Crystal record: Y2NiPdGa (Imm2)

Y2NiPdGa was derived from Y2Ni2Si (Immm; itself a constructed crystal) by replacing 50% of the Ni by Pd in an ordered pattern, then replacing Si by Ga.

How was it computed?
VASP relaxed the cell in r2SCAN, with PBE PAW potentials (Ni, Ga_d, Y_sv, Pd), a 500 eV cutoff, Gaussian smearing of 0.1 eV. That geometry also served for v2-sregTM (VASP). A copy was also relaxed with PBEsol (VASP) and the machine-learned potential PET-OMat-S.

Computing times, on virtual CPUs of a shared Intel Xeon server
Method | k-points | One run
r2SCAN (VASP) | 11×11×11 | not given
r2SCAN (GPAW) | 11×11×11 | 6.3 min on 8 CPUs
PBEsol (VASP) | 11×11×11 | not given
v2-sregTM (VASP) | 11×11×11 | not given
PET-OMat-S | n/a | under 1 s on 1 CPU
One run is the wall time to compute the 5-atom cell from scratch, at fixed geometry with those k-points, plus any analysis of its bands, orbitals and charges, which differs between methods.

The properties listed below are for a state with no moment on Ni. v2-sregTM is a simplified and regularised form of Tao and Mo's meta-GGA. The density of states is a broadened average over interpolated bands, and can be 20% or more from the value at the Fermi level itself.

Where are the atoms?
The crystal is orthorhombic (Imm2). Its primitive cell in POSCAR format:
Y2NiPdGa
1.0
2.1356 2.7488 4.1647
-2.1356 2.7488 -4.1647
-2.1356 -2.7488 4.1647
Ga Ni Pd Y
1 1 1 2
Direct
0.0191 0.5191 0.5
0.2544 0.2544 0
0.7261 0.7261 0
0.2975 0.0002 0.2974
0.7028 0.0002 0.7026

What does the calculation predict?
Method | Formation energy (eV/atom) | Volume per atom (Å³) | Bulk modulus (GPa) | Density of states at E_F (states/eV per atom)
r2SCAN | −0.749 | 19.56 | n/a | 0.60
PBEsol | −0.731 | 19.00 | n/a | 0.68
PET-OMat-S | −0.725 | 19.79 | 90 | n/a
v2-sregTM | n/a | n/a | n/a | 0.67

It has no band gap in r2SCAN.

What is known of its stability?
At 0 K, PET-OMat-S finds no imaginary vibration in a supercell of 40 atoms.